Relaxed structures from a DFT study of an N vacancy near the interface of Si3N4 on the polar faces of Al0.25Ga0.75N

They can include metastable forms and reference structures, such as a clean host or a free molecule. Learned potentials proposed many of the starting structures, and made any amorphous part.

A periodic cell (Al20Ga55H21N145Si50, charge -2, net moment 1 μB), relaxed in HSE06:
291
Lattice="11.4786 0 0 -0.4415 11.4701 0 -0.3003 -0.2072 23.7841" pbc="T T T"
H 7.424 10.348 0.063
N 0.053 6.602 0.498
N 9.109 4.383 0.575
N 3.288 5.705 0.734
N 6.949 2.001 0.819
N 3.775 2.673 0.828
N 5.862 5.109 0.753
N 2.118 8.883 0.838
N 4.282 11.081 0.77
N 0.767 3.519 0.862
N 8.263 7.377 0.885
N 10.517 9.677 0.889
N 1.602 0.403 1.021
N 10.106 1.217 1.036
N 5.218 8.066 1.008
N 7.463 10.432 1.066
Ga 8.728 2.449 1.297
Ga 7.741 5.553 1.284
Ga 1.805 7.014 1.274
Ga 10.115 7.837 1.325
Ga 6.523 0.287 1.434
Ga 5.648 3.209 1.366
Ga 10.887 4.836 1.362
Al 0.794 10.172 1.449
Ga 3.33 0.865 1.468
Al 0.334 1.65 1.453
Ga 2.554 4.03 1.488
Ga 3.876 9.365 1.525
Al 9.233 10.997 1.486
Ga 6.989 8.652 1.576
Al 4.794 6.354 1.682
N 8.723 2.535 3.344
N 10.931 4.819 3.293
N 7.766 5.541 3.277
N 1.768 7.059 3.287
N 10.09 7.807 3.293
N 6.509 0.194 3.394
N 3.482 0.946 3.412
N 0.393 1.756 3.376
N 5.621 3.321 3.353
N 2.57 4.083 3.406
N 3.879 9.324 3.449
N 0.845 10.04 3.358
N 9.198 10.871 3.384
N 4.769 6.337 3.5
N 6.922 8.599 3.484
Ga 10.074 1.245 3.912
Ga 9.152 4.297 3.944
Ga 1.678 0.422 3.952
Ga 6.963 2.012 3.953
Ga 3.888 2.747 4.003
Ga 0.78 3.522 3.991
Al 6.081 5.031 3.988
Al 3.006 5.814 4.019
Ga -0.041 6.572 3.954
Ga 8.308 7.307 3.957
Al 2.128 8.823 3.993
Ga 10.531 9.604 3.978
Ga 7.427 10.42 4.027
Al 5.2 8.106 4.074
Ga 4.335 11.146 4.063
N 1.692 0.433 5.926
N 10.084 1.217 5.907
N 6.957 1.943 5.933
N 3.876 2.741 5.946
N 0.77 3.539 5.946
N 9.238 4.304 5.91
N 6.099 5.028 5.872
N 2.981 5.825 5.904
N -0.028 6.541 5.922
N 8.32 7.34 5.908
N 5.182 8.123 5.938
N 2.158 8.818 5.901
N 10.533 9.622 5.925
N 7.398 10.441 5.973
N 4.355 11.115 6.013
Ga 8.75 2.488 6.503
Al 10.97 4.792 6.524
Ga 7.866 5.547 6.512
Ga 4.771 6.306 6.537
Al 1.701 7.079 6.516
Ga 10.102 7.842 6.534
Ga 6.977 8.628 6.528
Al 3.879 9.354 6.545
Ga 9.204 10.909 6.546
Al 6.531 0.201 6.563
Ga 3.441 0.95 6.585
Ga 0.368 1.719 6.554
Ga 5.653 3.245 6.552
Ga 2.552 4.027 6.561
Ga 0.825 10.12 6.564
N 10.987 4.776 8.425
N 7.815 5.539 8.447
N 1.716 7.077 8.398
N 3.915 9.315 8.432
N 6.526 0.202 8.463
N 3.422 0.988 8.547
N 0.414 1.686 8.536
N 8.749 2.489 8.459
N 5.62 3.273 8.51
N 2.608 3.99 8.513
N 4.822 6.3 8.493
N 10.097 7.885 8.48
N 6.944 8.608 8.471
N 0.846 10.171 8.536
N 9.206 10.898 8.507
Ga 9.193 4.295 9.025
Ga -0.05 6.584 9.035
Ga 8.31 7.34 9.029
Al 5.221 8.077 9.038
Ga 10.084 1.22 9.104
Ga 6.977 1.986 9.097
Al 3.895 2.74 9.125
Ga 0.835 3.497 9.14
Al 6.101 5.017 9.065
Ga 3.016 5.8 9.103
Ga 2.149 8.837 9.118
Ga 7.424 10.396 9.095
Ga 4.305 11.119 9.087
Al 1.712 0.439 9.169
Ga 10.553 9.672 9.191
N 9.197 4.301 10.95
N 8.343 7.359 10.937
N 5.218 8.072 10.92
N 3.909 2.747 11.019
N 6.13 4.983 10.956
N 2.966 5.83 11.047
N -0.021 6.623 10.957
N 4.268 11.03 11.028
N 1.687 0.435 11.086
N 10.071 1.279 11.051
N 7.04 1.965 11.068
N 0.825 3.481 11.143
N 2.185 8.778 11.073
N 7.43 10.397 11.059
N 10.561 9.734 11.213
Ga 10.968 4.846 11.527
Ga 6.469 0.155 11.611
Al 0.356 1.688 11.642
Al 8.79 2.564 11.562
Ga 5.675 3.212 11.637
Ga 7.863 5.599 11.593
Ga 4.787 6.263 11.557
Ga 10.096 7.885 11.61
Ga 6.989 8.582 11.569
Al 3.928 9.246 11.603
Ga 3.47 0.947 11.725
Al 1.664 7.053 11.679
Ga 2.616 4.045 11.788
Ga 0.951 10.098 11.844
Ga 9.137 11.009 11.755
H 0.248 1.49 13.222
H 3.666 1.103 13.294
N 8.955 2.933 13.361
N 5.044 6.106 13.443
N 6.127 0.048 13.452
N 10.799 5.182 13.453
N 8.081 5.737 13.513
N 9.979 7.791 13.501
N 6.994 8.268 13.455
N 4.081 8.667 13.538
N 1.378 7.142 13.552
N 5.618 3.142 13.745
N 2.999 4.291 13.65
N 1.654 9.816 13.743
N 9.037 -0.013 13.796
H 6.592 3.406 13.927
H 0.001 4.527 13.864
Si 9.166 4.539 13.935
H 4.265 9.601 13.937
Si 8.389 7.384 14.02
Si 5.504 7.613 14.041
Si -0.23 6.824 14.122
Si 4.594 4.663 14.212
H 0.544 2.654 14.255
Si 2.405 8.321 14.291
H 9.359 10.965 14.322
Si 5.685 1.38 14.495
Si 8.894 1.708 14.536
Si 6.987 11.19 14.511
N 0.632 3.386 14.966
Si 0.987 10.578 15.037
Si 2.236 3.931 15.122
N 7.333 1.393 15.172
N 1.632 0.775 15.337
N 10.744 10.618 15.363
N 9.246 4.251 15.597
N 10.206 1.813 15.665
N 3.439 2.775 15.698
N 5.686 7.672 15.747
N 8.435 7.8 15.727
N 4.724 0.522 15.789
N 6.621 10.193 15.822
N 4.746 4.884 15.933
N -0.427 6.749 15.865
Si -0.011 0.758 16.004
Si 10.702 3.433 15.981
N 2.828 8.04 15.967
Si 3.094 1.214 16.135
H 9.061 5.016 16.232
N 1.988 5.289 16.23
Si 7.031 8.583 16.31
Si 4.374 7.961 16.735
N 1.275 9.938 16.654
Si 4.609 3.399 16.835
Si 9.737 7.472 16.789
Si 5.293 10.903 16.816
H 6.506 2.114 17.011
Si 3.477 5.439 17.048
Si 0.526 5.774 16.98
Si -0.382 10.101 16.989
N 4.221 9.612 17.341
N -0.31 4.229 17.397
Si 2.506 9.156 17.424
N 5.763 2.446 17.621
N -0.07 0.221 17.676
N 10.252 8.881 17.715
N 2.649 1.392 17.777
H 8.952 2.183 17.94
H 6.773 5.755 17.851
N 4.012 6.773 17.944
N 3.55 4.046 18.023
N 9.307 6.316 17.997
N 7.046 8.763 18.016
N 6.795 0.161 18.077
H 2.079 0.664 18.179
N 0.535 6.798 18.396
N 9.764 2.189 18.548
Si 7.334 10.378 18.726
Si 2.844 2.756 18.805
Si 10.171 3.884 18.798
Si 7.861 5.753 18.841
Si 10.408 0.674 18.969
Si 5.806 1.387 19.105
Si 10.53 6.475 19.221
N 2.073 8.885 19.159
N 8.984 10.702 19.216
N 8.518 4.25 19.326
Si 10.102 9.311 19.418
Si 6.505 8.102 19.588
Si 4.182 6.366 19.696
N 4.989 -0.102 19.845
Si 1.506 7.327 19.759
N 4.128 2.288 19.869
N 1.525 3.09 19.859
N -0.447 4.938 19.886
N 5.19 5.129 20.123
N 2.468 5.955 20.096
N 9.884 7.793 20.127
N 4.867 8.004 20.105
N 7.483 6.827 20.156
N 6.686 9.739 20.185
N 2.182 0.374 20.319
N 6.452 2.534 20.398
N -0.039 9.949 20.381
Si 1.722 10.108 20.409
Si 1.215 4.7 20.47
Si 3.822 0.769 20.648
N 10.978 1.091 20.592
Si 8.009 3.186 20.634
Si 5.042 3.592 20.669
Si 4.793 9.742 20.66
Si 1.129 1.643 20.801
H -0.43 10.752 20.876
Si 8.698 7.368 21.309
N 0.644 7.389 21.395
H 0.072 8.23 21.387
Si 9.537 1.623 21.487
N 3.114 9.884 21.538
Si 7.291 10.082 21.777
N 8.459 0.239 21.99
N 0.822 4.807 22.192
N 9.549 6.001 22.162
N 8.211 8.718 22.194
N 4.081 0.945 22.328
N 4.161 3.692 22.255
N 5.537 10.146 22.267
H 7.684 0.762 22.413
N 1.591 2.18 22.384
N 10.255 2.98 22.404
Si -0.175 6.206 22.464
H 4.521 6.306 22.478
Si 9.021 4.295 22.554
Si 4.045 10.816 22.799
Si 3.297 2.326 22.89
Si 0.401 3.297 22.917
Si 4.292 5.078 23.25
H 1.894 8.737 23.602
H 7.924 7.42 23.67
H 10.12 9.52 23.655
H 4.937 7.84 23.772

A periodic cell (Al40Ga110H42N291Si100, charge +3), relaxed in HSE06:
583
Lattice="11.0371 11.4701 0 -11.9201 11.4701 0 -0.3003 -0.2072 23.7841" pbc="T T T"
H -4.205 10.309 0.035
H 7.282 10.335 0.015
N 0.087 6.596 0.501
N -1.714 12.652 0.482
N 9.766 12.664 0.459
N -0.404 18.089 0.512
N -2.816 15.844 0.589
N -2.301 4.406 0.674
N 3.307 5.704 0.7
N -6.041 16.566 0.723
N 0.758 3.527 0.829
N 2.163 8.878 0.806
N -0.901 9.664 0.81
N -7.181 11.064 0.8
N 4.314 11.081 0.765
N -4.949 13.449 0.753
N 6.559 13.45 0.788
N -8.128 14.142 0.832
N 3.408 14.176 0.828
N 0.337 14.984 0.834
N 5.655 16.495 0.762
N 1.686 20.358 0.849
N -1.36 21.136 0.82
N -3.156 7.368 0.915
N -6.226 8.034 0.921
N 1.206 11.871 0.939
N 2.663 17.27 0.936
N -3.641 18.846 0.868
N 5.242 8.059 0.978
N -4.007 10.421 1.016
N 7.475 10.428 1
N -10.281 11.864 0.958
Ga -3.195 13.915 1.244
Ga 8.304 13.966 1.247
Ga 1.829 7.032 1.269
Ga -1.323 7.845 1.326
Al -2.219 10.939 1.328
Al 9.257 10.968 1.315
Ga -4.193 17.054 1.297
Ga -1.802 19.323 1.329
Al 0.407 1.658 1.352
Ga -0.535 4.86 1.394
Ga -3.643 5.572 1.443
Al 0.851 10.173 1.407
Ga -5.39 11.739 1.433
Ga 6.104 11.754 1.429
Ga 2.929 12.365 1.434
Al -0.02 13.128 1.366
Ga -6.25 14.663 1.361
Ga 5.263 14.661 1.402
Ga -0.909 16.345 1.415
Ga 1.366 18.518 1.385
Al 0.394 21.639 1.431
Ga 2.564 4.029 1.472
Ga -7.573 9.306 1.517
Ga 3.91 9.37 1.518
Ga -8.566 12.313 1.486
Ga 2.181 15.56 1.472
Al 4.328 17.732 1.453
Ga -4.482 8.621 1.553
Ga 7.004 8.656 1.561
Al 4.811 6.359 1.667
N -2.68 2.514 3.247
N -2.244 10.926 3.233
N 9.231 10.934 3.228
N -3.135 13.973 3.225
N 0.367 1.753 3.264
N -0.508 4.84 3.298
N 1.792 7.066 3.261
N -1.355 7.83 3.279
N 0.873 10.055 3.309
N -0.08 13.216 3.266
N -6.265 14.787 3.323
N -0.97 16.309 3.294
N -4.134 17.006 3.257
N -1.827 19.298 3.276
N 0.418 21.535 3.332
N 2.585 4.084 3.377
N -3.648 5.545 3.362
N -7.579 9.314 3.432
N 3.903 9.33 3.429
N -5.394 11.673 3.369
N 6.089 11.675 3.37
N -8.43 12.419 3.406
N 3.052 12.425 3.376
N 5.225 14.789 3.354
N 2.136 15.523 3.405
N 4.382 17.794 3.371
N 1.289 18.573 3.366
N 4.79 6.339 3.476
N -4.522 8.607 3.455
N 6.947 8.612 3.458
Ga -0.922 9.638 3.93
Ga -10.242 11.904 3.937
Ga 1.253 11.903 3.919
Ga -1.819 12.703 3.94
Ga 9.659 12.711 3.942
Ga -4.93 13.475 3.93
Ga 6.562 13.485 3.936
Ga -2.747 15.757 3.913
Al 2.604 17.296 3.936
Ga -1.378 21.11 3.932
Ga 0.796 3.514 3.965
Ga -2.277 4.285 3.954
Al 3.024 5.819 4.011
Ga -0.013 6.597 3.963
Ga -3.138 7.335 3.98
Al -6.257 8.07 4.024
Al 2.151 8.838 3.976
Ga -4.022 10.427 3.976
Ga 7.46 10.442 3.979
Ga 4.348 11.159 4.047
Ga -8.011 14.218 3.992
Ga 3.469 14.223 3.995
Ga 0.368 14.977 3.969
Al -5.826 16.503 3.98
Al 5.65 16.524 3.978
Ga -0.478 18.079 3.993
Ga -3.599 18.79 3.954
Al 1.697 20.317 4.008
Al 5.22 8.117 4.062
Ga -7.13 11.132 4.052
N -1.379 1.226 5.888
N 0.781 3.542 5.908
N -2.222 4.3 5.896
N -5.369 5.042 5.858
N 2.989 5.838 5.885
N -0.015 6.559 5.911
N -3.136 7.358 5.91
N -6.282 8.126 5.898
N 5.195 8.134 5.917
N -9.314 8.847 5.901
N 2.164 8.834 5.875
N -0.94 9.649 5.873
N -4.055 10.454 5.919
N 7.425 10.455 5.92
N -10.227 11.926 5.896
N 1.254 11.924 5.883
N -1.825 12.696 5.883
N -4.936 13.428 5.891
N 6.549 13.428 5.9
N -8.028 14.223 5.922
N 3.454 14.22 5.929
N 0.332 15.011 5.91
N -2.677 15.77 5.861
N -5.811 16.507 5.852
N 2.559 17.311 5.851
N -0.474 18.024 5.93
N -3.588 18.818 5.888
N -1.387 21.115 5.876
N -7.108 11.126 5.991
N 4.368 11.13 5.987
Ga -2.714 2.499 6.516
Ga 2.564 4.037 6.546
Al -0.492 4.803 6.516
Ga -3.603 5.557 6.502
Ga -6.702 6.318 6.524
Ga 4.782 6.32 6.528
Al 1.715 7.098 6.514
Ga -1.361 7.87 6.529
Ga -4.499 8.642 6.511
Ga 6.988 8.645 6.51
Al -7.582 9.359 6.534
Al 3.888 9.369 6.53
Ga 0.832 10.14 6.544
Ga -2.268 10.913 6.544
Ga 9.215 10.917 6.546
Al -5.371 11.68 6.539
Al 6.108 11.685 6.537
Ga -3.159 13.969 6.505
Ga -6.252 14.723 6.54
Ga 5.229 14.73 6.538
Ga 2.128 15.52 6.526
Al -0.943 16.267 6.511
Ga -4.044 17.024 6.497
Al 1.281 18.56 6.496
Ga -1.811 19.338 6.527
Ga 0.383 1.734 6.561
Ga -10.649 10.138 6.554
Ga -8.467 12.429 6.57
Ga 3.01 12.437 6.569
Ga -0.057 13.203 6.554
N -0.486 4.795 8.41
N -3.651 5.556 8.433
N 1.72 7.101 8.389
N 6.95 8.628 8.444
N -7.555 9.331 8.421
N 3.915 9.333 8.412
N -5.383 11.688 8.438
N 6.096 11.688 8.435
N -3.165 13.974 8.443
N -0.932 16.26 8.405
N -4.093 17.024 8.424
N 1.284 18.565 8.38
N 0.416 1.702 8.523
N -2.72 2.504 8.453
N 2.609 4.004 8.49
N -6.652 6.316 8.478
N 4.826 6.316 8.474
N -1.373 7.91 8.467
N -4.532 8.629 8.452
N -10.634 10.19 8.518
N 0.845 10.191 8.512
N -2.27 10.914 8.492
N 9.213 10.917 8.491
N -8.495 12.471 8.526
N 2.98 12.474 8.523
N -0.026 13.171 8.518
N -6.291 14.753 8.488
N 5.19 14.756 8.491
N 2.168 15.479 8.48
N -1.817 19.38 8.464
Ga -2.28 4.313 9.029
Ga -0.045 6.604 9.033
Ga -3.165 7.362 9.02
Al -6.254 8.09 9.036
Al 5.223 8.098 9.021
Ga -2.721 15.781 9.023
Al -5.812 16.503 9.047
Ga -0.482 18.073 9.02
Ga -3.605 18.831 9.015
Ga -1.392 1.237 9.11
Ga 0.835 3.516 9.133
Al -5.372 5.035 9.056
Ga 3.017 5.817 9.088
Ga -9.326 8.857 9.111
Ga 2.15 8.863 9.117
Ga -4.054 10.411 9.094
Ga 7.429 10.413 9.084
Ga -7.166 11.134 9.078
Ga 4.31 11.139 9.065
Ga -1.833 12.706 9.103
Ga -4.938 13.468 9.095
Ga 6.54 13.472 9.094
Al -8.023 14.225 9.109
Al 3.456 14.231 9.104
Ga 0.401 14.986 9.126
Ga 2.58 17.286 9.093
Ga -0.92 9.693 9.188
Al -10.204 11.923 9.166
Al 1.275 11.925 9.164
Ga -1.362 21.163 9.189
N -5.351 5.004 10.949
N -3.139 7.388 10.928
N -6.266 8.088 10.923
N 5.211 8.099 10.905
N -2.725 15.79 10.943
N -5.793 16.476 10.935
N -0.459 18.117 10.942
N -3.578 18.856 10.919
N -2.286 4.319 10.953
N 2.959 5.847 11.028
N -0.025 6.646 10.952
N 7.431 10.417 11.043
N -7.211 11.052 11.021
N 4.265 11.054 11.002
N -1.853 12.768 11.044
N -8.017 14.237 11.005
N 3.462 14.238 11.001
N 2.524 17.317 11.039
N -1.411 1.299 11.052
N 0.813 3.499 11.125
N -9.303 8.811 11.078
N 2.174 8.812 11.079
N -4.056 10.421 11.059
N -10.237 11.925 11.084
N 1.244 11.925 11.085
N -4.884 13.456 11.065
N 6.597 13.454 11.062
N 0.379 14.97 11.122
N -0.925 9.758 11.206
N -1.364 21.227 11.206
Ga -0.516 4.869 11.528
Ga 4.781 6.287 11.525
Ga -0.95 16.34 11.513
Al 0.351 1.708 11.645
Al -2.693 2.583 11.576
Ga -3.62 5.626 11.585
Ga -6.695 6.275 11.563
Ga -1.387 7.906 11.609
Ga -4.497 8.602 11.572
Ga 6.984 8.604 11.554
Al -7.555 9.266 11.6
Al 3.924 9.275 11.594
Ga -5.46 11.648 11.619
Ga 6.024 11.642 11.589
Al -0.089 13.182 11.64
Al -3.131 14.055 11.567
Ga -6.251 14.708 11.618
Ga 5.228 14.702 11.628
Ga -4.061 17.096 11.571
Ga -1.822 19.373 11.598
Al 1.663 7.076 11.673
Ga -2.35 11.032 11.748
Ga 9.131 11.03 11.75
Ga -8.453 12.439 11.716
Ga 3.033 12.442 11.702
Al 1.227 18.546 11.673
Ga 2.597 4.061 11.76
Ga 2.166 15.532 11.777
Ga -10.538 10.123 11.86
Ga 0.936 10.125 11.863
H 0.242 1.501 13.226
H -0.207 12.973 13.219
H -8.261 12.595 13.294
H 3.271 12.596 13.287
N -2.537 2.951 13.384
N 5.002 6.137 13.415
N 6.978 8.293 13.444
N 5.656 11.496 13.423
N -2.962 14.427 13.368
N -1.122 16.683 13.439
N -0.688 5.206 13.456
N -3.406 5.78 13.503
N -6.462 6.114 13.464
N 1.381 7.161 13.546
N -1.498 7.824 13.504
N -4.504 8.299 13.466
N 4.048 8.708 13.547
N -5.824 11.549 13.467
N -3.849 17.246 13.485
N 0.948 18.637 13.548
N -1.933 19.291 13.492
N 2.933 4.293 13.637
N -7.425 8.695 13.559
N 5.137 14.613 13.734
N -6.341 14.656 13.744
N 2.524 15.756 13.654
N -9.896 9.846 13.822
N 1.557 9.84 13.815
N -2.905 11.491 13.816
N 8.579 11.478 13.804
H -0.021 4.541 13.871
Si -2.333 4.573 13.928
H -7.221 9.63 13.941
H 4.249 9.643 13.934
H -5.374 14.943 13.934
H 6.109 14.862 13.944
Si -2.764 16.05 13.907
H -0.455 16.016 13.855
Si -3.093 7.422 14.017
Si -5.993 7.627 14.046
Si 5.482 7.638 14.02
Si -3.531 18.888 13.994
Si -0.226 6.848 14.113
Si -0.66 18.317 14.104
Si 4.121 16.128 14.215
Si -7.395 16.173 14.167
H 0.448 2.644 14.291
Si 2.37 8.359 14.299
H 0.028 14.126 14.27
Si 1.938 19.825 14.315
H -2.164 10.998 14.364
H 9.32 10.988 14.352
Si 5.172 12.827 14.448
Si -4.517 11.233 14.523
Si 6.956 11.195 14.484
Si -6.251 12.898 14.49
Si -3.054 13.216 14.555
Si 8.399 13.197 14.562
N 0.558 3.377 15.002
N 0.127 14.869 14.972
Si 2.167 3.918 15.102
Si -10.564 10.621 15.116
Si 0.89 10.607 15.116
Si 1.744 15.38 15.111
N -4.621 12.912 15.185
N 6.823 12.86 15.152
N -10.365 12.293 15.407
N 1.087 12.279 15.386
N -0.812 10.663 15.543
N -1.231 22.141 15.528
N -2.276 4.319 15.595
N -2.708 15.795 15.572
N 5.681 7.663 15.735
N -3.029 7.876 15.731
N -8.513 14.243 15.694
N 2.93 14.219 15.71
N -3.461 19.331 15.706
N -1.378 1.838 15.766
N -5.797 7.695 15.759
N 6.587 10.184 15.788
N 4.22 11.949 15.766
N -1.801 13.32 15.751
N 4.64 4.938 15.888
N -0.406 6.795 15.868
N -4.878 10.242 15.85
N -7.186 12.084 15.866
N -0.831 18.259 15.863
Si -0.865 3.458 16.011
N -8.678 8.054 16.016
N 2.791 8.056 15.992
Si -1.289 14.936 15.975
N 4.263 16.312 15.953
Si -0.087 0.823 16.134
Si -0.532 12.291 16.131
Si -8.865 12.689 16.15
Si 2.589 12.656 16.139
H -2.434 5.11 16.202
N 1.902 5.248 16.243
H -2.865 16.582 16.185
N 1.505 16.724 16.249
Si -4.454 8.625 16.303
Si 7.028 8.593 16.277
Si 4.359 7.948 16.712
Si -2.115 19.065 16.731
Si -1.684 7.592 16.754
Si -7.113 7.95 16.752
N -10.197 10.033 16.758
N 1.268 10.029 16.762
Si -6.218 10.911 16.817
Si 5.264 10.872 16.766
Si 4.093 14.819 16.844
Si -7.341 14.928 16.758
H 5.965 13.524 16.921
Si 3.384 5.425 17.021
Si 0.455 5.748 16.999
H -5.207 13.922 17.024
Si 0.046 17.213 16.987
Si 2.998 16.871 17.051
Si -0.807 21.68 17.145
Si -0.382 10.214 17.16
Si -8.978 9.171 17.448
Si 2.501 9.166 17.437
N -7.257 9.61 17.376
N 4.235 9.581 17.369
N -0.854 15.663 17.435
N -0.423 4.203 17.464
N 5.246 13.829 17.583
N -5.933 14.346 17.616
H -4.669 6.064 17.689
H -5.17 17.629 17.725
N -1.195 8.925 17.798
N -9.256 12.81 17.808
N 2.16 12.825 17.788
N -1.612 20.388 17.786
N -0.137 0.324 17.864
N 4.013 6.719 17.916
N -0.6 11.811 17.867
N -2.532 17.926 17.933
N 3.528 4.011 18.019
N -2.074 6.43 17.95
N -4.441 8.807 18.024
N 7.077 8.754 18
N 6.4 11.584 18.031
N 3.607 18.183 17.958
N -5.199 11.655 18.13
N 3.051 15.483 18.065
H -9.891 12.11 18.163
H 1.602 12.086 18.187
N 0.596 6.736 18.439
H 8.325 13.606 18.405
N 0.149 18.186 18.445
Si -3.551 5.996 18.645
Si -4.003 17.502 18.629
Si 7.355 10.346 18.723
Si -4.163 10.39 18.773
Si -9.108 14.177 18.802
Si 2.23 14.2 18.792
Si -1.937 15.345 18.791
Si -1.438 3.883 18.89
N -3.694 15.838 18.881
N -1.858 2.202 18.952
Si 5.471 12.744 19.003
Si -5.265 15.212 19.05
N -2.305 13.677 19.055
N -3.125 4.437 19.203
Si -0.907 6.489 19.237
N -9.376 8.835 19.198
N 2.113 8.836 19.179
Si 9.892 12.151 19.249
Si -1.372 17.974 19.21
N 8.964 10.66 19.343
Si -1.567 12.148 19.272
Si -6.136 12.611 19.286
N -2.531 10.679 19.365
Si -1.387 9.286 19.492
Si -1.818 20.764 19.48
Si 4.241 6.265 19.592
Si -4.989 8.122 19.575
Si 6.494 8.101 19.555
H -3.162 13.692 19.607
Si 3.816 17.715 19.666
Si 1.599 7.261 19.768
N 4.541 11.396 19.81
N 0.835 14.478 19.811
Si 1.16 18.715 19.769
N 1.493 3.008 19.887
N -0.514 4.931 19.924
N -7.816 13.631 19.873
N -6.531 16.275 19.855
N -1.096 16.417 19.898
N -6.975 11.247 19.961
N 3.354 13.766 19.993
N 4.977 16.367 20.026
N 2.566 5.851 20.108
N -3.987 6.861 20.096
N 4.894 7.875 20.105
N 2.095 17.306 20.113
N -4.423 18.305 20.109
N -1.578 7.756 20.18
N -6.597 7.891 20.15
N -4.854 9.734 20.213
N 6.631 9.726 20.166
N 5.952 13.947 20.223
N -5.421 13.951 20.248
N -2.021 19.235 20.171
Si -4.378 4.047 20.29
N -0.031 9.871 20.435
Si 1.716 10.048 20.417
N -9.791 11.765 20.361
N 1.7 11.772 20.36
Si 0.612 16.1 20.409
Si 1.173 4.638 20.452
Si -9.781 10.022 20.454
N -0.486 21.348 20.46
Si 4.777 9.727 20.643
Si 3.333 12.198 20.646
Si 4.452 14.829 20.61
Si -6.734 9.616 20.748
Si -8.18 12.131 20.699
Si -6.92 14.851 20.759
Si 1.099 1.565 20.885
Si 0.69 13.048 20.9
N -0.519 0.943 20.954
H -0.384 10.677 20.964
N -0.926 12.356 21.034
H -0.846 22.166 20.961
Si -2.789 7.351 21.318
H 0.159 8.193 21.348
Si -3.247 18.852 21.29
H -0.298 19.689 21.347
N 0.708 7.334 21.389
N 0.249 18.829 21.395
N 3.14 9.864 21.517
N -8.395 9.821 21.603
Si -4.228 10.04 21.803
Si 7.252 10.071 21.764
N -4.134 4.321 22.028
N 7.925 11.722 22.019
N -3.543 11.702 22.065
N 0.31 16.283 22.146
N 0.806 4.788 22.172
N -1.922 6.003 22.203
N -3.282 8.701 22.199
N 8.193 8.719 22.179
N -7.774 15.134 22.244
N -2.39 17.458 22.199
N -5.972 10.076 22.32
N 5.529 10.113 22.254
H 7.119 12.272 22.335
N 3.651 12.393 22.323
N 4.083 15.105 22.269
Si -1.682 1.239 22.368
N 1.55 2.183 22.43
N -1.39 3.022 22.379
H -6.017 6.135 22.391
H 4.573 6.233 22.394
N -7.872 12.385 22.354
Si -2.068 12.63 22.41
N 1.279 13.749 22.379
N -1.697 14.44 22.391
Si -0.16 6.201 22.458
H -4.307 12.22 22.514
Si -0.553 17.721 22.491
Si -2.533 4.394 22.686
Si -7.455 10.776 22.847
Si 4.058 10.812 22.798
Si -2.553 15.863 22.779
Si 5.325 16.218 22.791
Si 0.32 3.323 22.886
Si -8.67 13.761 22.922
Si 3.025 13.866 22.891
Si 0.038 14.795 22.903
Si 4.297 5.068 23.253
H 1.95 8.72 23.572
H -1.261 9.438 23.573
H 1.469 20.15 23.614
H -1.698 20.92 23.582
H -3.518 7.339 23.692
H -6.497 7.887 23.687
H 4.96 7.855 23.742
H -3.988 18.891 23.656
